Relaxed structures from a DFT study of gaseous MnOCl2; name: dichlorooxomanganese

They can include metastable forms and fragments. An ion may have rearranged or come apart. Learned potentials proposed many of the starting structures.

The neutral form of MnOCl2 (2 Cl, 1 Mn and 1 O atoms, quartet), relaxed in ωB97X-D3(BJ):
4
pbc="F F F"
Mn -0.024 0.038 -0.086
O -0.39 0.641 -1.467
Cl -1.535 0.007 1.394
Cl 1.949 -0.686 0.16

The cation of MnOCl2 (2 Cl, 1 Mn and 1 O atoms, charge +1, quintet), relaxed in ωB97X-D3(BJ):
4
pbc="F F F"
Mn -0.218 -0.478 0.373
O 0.522 0.772 -0.682
Cl -2.137 -0.059 1.022
Cl 1.833 -0.235 -0.712

The anion of MnOCl2 (2 Cl, 1 Mn and 1 O atoms, charge -1, quintet), relaxed in ωB97X-D3(BJ):
4
pbc="F F F"
Mn -0.05 0.071 -0.185
O -0.489 0.691 -1.776
Cl -1.484 -0.024 1.6
Cl 2.023 -0.738 0.361
